Relaxed crystal structures

La2PdS5 (I4/mmm), relaxed in r2SCAN+rVV10:
{"group": "I4/mmm", "cell": {"a": 3.777, "c": 23.792}, "sites": [["La", "4e", 0, 0, 0.3452], ["Pd", "2a", 0, 0, 0], ["S", "2b", 0, 0, 0.5], ["S", "4e", 0, 0, 0.0982], ["S", "4e", 0, 0, 0.2085]]}

La2PdS5 (Pbam), relaxed in r2SCAN+rVV10:
{"group": "Pbam", "cell": {"a": 10.99, "b": 7.9, "c": 3.938}, "sites": [["La", "4h", 0.3276, 0.1019, 0.5], ["Pd", "2a", 0, 0, 0], ["S", "2c", 0, 0.5, 0], ["S", "4g", 0.2017, 0.8824, 0], ["S", "4h", 0.0524, 0.1751, 0.5]]}

La2PdS5 (Pnma), relaxed in r2SCAN+rVV10:
{"group": "Pnma", "cell": {"a": 8.144, "b": 20.696, "c": 4.137}, "sites": [["La", "8d", 0.3715, 0.1111, 0.2249], ["Pd", "4c", 0.1275, 0.25, 0.7411], ["S", "8d", 0.1052, -0.0008, 0.1534], ["S", "8d", 0.1255, 0.1379, 0.7419], ["S", "4c", 0.3791, 0.25, 0.4359]]}

La2PdS5 (Pmc21), relaxed in r2SCAN+rVV10:
{"group": "Pmc2_1", "cell": {"a": 10.335, "b": 4.163, "c": 8.109}, "sites": [["La", "4c", 0.2221, 0.9791, 0.3715], ["Pd", "2b", 0.5, 0.492, 0.1272], ["S", "2a", 0, 0.8994, 0.1064], ["S", "2a", 0, 0.5927, 0.8995], ["S", "4c", 0.2755, 0.4926, 0.1254], ["S", "2b", 0.5, 0.1855, 0.3788]]}

La2PdS5 (Pc), relaxed in r2SCAN+rVV10:
{"group": "Pc", "cell": {"a": 51.557, "b": 4.165, "c": 8.114, "beta": 91.44}, "sites": [["Pd", "2a", 0, 0.4818, 0.122], ["Pd", "2a", 0.042, 0.0098, 0.3549], ["Pd", "2a", 0.0824, 0.5, 0.5748], ["Pd", "2a", 0.1228, -0.0099, 0.7944], ["Pd", "2a", 0.1646, 0.5106, 0.0242], ["S", "2a", -0.0002, 0.2092, 0.3781], ["S", "2a", 0.0417, 0.7267, 0.6036], ["S", "2a", 0.0824, 0.2288, 0.8249], ["S", "2a", 0.1232, 0.7267, 0.0459], ["S", "2a", 0.1649, 0.209, 0.2699], ["S", "2a", 0.2096, 0.4775, 0.0105], ["La", "2a", 0.2205, 0.9737, 0.2555], ["S", "2a", 0.2647, 0.8953, -0.0023], ["S", "2a", 0.2648, 0.5898, 0.7909], ["La", "2a", 0.3087, 0.9703, 0.2673], ["S", "2a", 0.3227, 0.4931, 0.0236], ["S", "2a", 0.3654, 0.0071, 0.2795], ["La", "2a", 0.3795, 0.5289, 0.0359], ["S", "2a", 0.4234, 0.6074, 0.3055], ["S", "2a", 0.4234, 0.9132, 0.5121], ["La", "2a", 0.4674, 0.5288, 0.0499], ["S", "2a", 0.4814, 0.0071, 0.298], ["S", "2a", 0.5241, 0.4929, 0.0557], ["La", "2a", 0.5382, 0.9712, 0.3038], ["S", "2a", 0.5821, 0.8926, 0.0483], ["S", "2a", 0.5821, 0.5868, 0.8416], ["La", "2a", 0.6261, 0.971, 0.3178], ["S", "2a", 0.6401, 0.4929, 0.0743], ["S", "2a", 0.6828, 0.0071, 0.3302], ["La", "2a", 0.6969, 0.529, 0.0866], ["S", "2a", 0.7408, 0.6073, 0.3562], ["S", "2a", 0.7408, 0.9132, 0.5628], ["La", "2a", 0.7847, 0.5289, 0.1006], ["S", "2a", 0.7988, 0.007, 0.3487], ["S", "2a", 0.8415, 0.4934, 0.1065], ["La", "2a", 0.8556, 0.9698, 0.3546], ["S", "2a", 0.8995, 0.8985, 0.0994], ["S", "2a", 0.8996, 0.5924, 0.8926], ["La", "2a", 0.9441, 0.9763, 0.3719], ["S", "2a", 0.9549, 0.5042, 0.1261]]}

La2PdS5 (Pnma), relaxed in r2SCAN+rVV10:
{"group": "Pnam", "cell": {"a": 10.63, "b": 8.248, "c": 8.17}, "sites": [["La", "4c", 0.3422, 0.1467, 0.25], ["La", "4c", 0.2609, 0.16, 0.75], ["Pd", "4a", 0, 0, 0], ["S", "4c", 0.0501, 0.1269, 0.25], ["S", "8d", 0.2124, 0.9163, -0.0072], ["S", "8d", -0.0096, 0.3822, 0.9535]]}

La2PdS5 (Pnma), no spin, relaxed in r2SCAN+rVV10:
{"group": "Pbnm", "cell": {"a": 11.223, "b": 8.024, "c": 8.217}, "sites": [["La", "4c", 0.294, 0.1752, 0.25], ["La", "4c", 0.3543, 0.1392, 0.75], ["Pd", "4a", 0, 0, 0], ["S", "4c", 0.0405, 0.1218, 0.25], ["S", "8d", 0.2083, 0.9308, -0.0121], ["S", "8d", 0.0027, 0.3764, 0.9579]]}

La2PdS5 (P-1), relaxed in r2SCAN+rVV10:
{"group": "P-1", "cell": {"a": 5.863, "b": 5.718, "c": 11.241, "alpha": 82.75, "beta": 94.47, "gamma": 91.55}, "sites": [["Pd", "1a", 0, 0, 0], ["Pd", "1c", 0, 0.5, 0], ["La", "2i", 0.4921, 0.2847, 0.343], ["La", "2i", 0.9903, 0.8018, 0.3269], ["S", "2i", 0.9859, 0.2751, 0.4094], ["S", "2i", 0.4883, 0.7718, 0.3906], ["S", "2i", 0.1893, 0.2084, 0.1448], ["S", "2i", 0.7373, 0.568, 0.1389], ["S", "2i", 0.6846, 0.9303, 0.1136]]}

La2TiS5 (Pnma), no spin, relaxed in r2SCAN+rVV10:
{"group": "Pnma", "cell": {"a": 11.255, "b": 8.142, "c": 7.301}, "sites": [["La", "8d", 0.1696, 1.0019, 0.074], ["Ti", "4c", 0.0098, 0.25, 0.5743], ["S", "8d", 0.4369, 0.0313, 0.178], ["S", "4c", 0.1912, 0.25, 0.377], ["S", "4c", 0.5077, 0.25, 0.567], ["S", "4c", 0.2981, 0.25, 0.8592]]}

La2PdS5 (P21/c), relaxed in r2SCAN+rVV10:
{"group": "P2_1/c", "cell": {"a": 20.999, "b": 4.16, "c": 8.085, "beta": 99.45}, "sites": [["La", "4e", 0.0883, 0.221, 0.1592], ["La", "4e", 0.3079, 0.2238, 0.2545], ["Pd", "4e", 0.4471, 0.7308, 0.5939], ["S", "4e", 0.0531, 0.7433, 0.8982], ["S", "4e", 0.1977, 0.1453, 0.9435], ["S", "4e", 0.1977, 0.6611, 0.2363], ["S", "4e", 0.3355, 0.7292, 0.0229], ["S", "4e", 0.4465, 0.0509, 0.838]]}
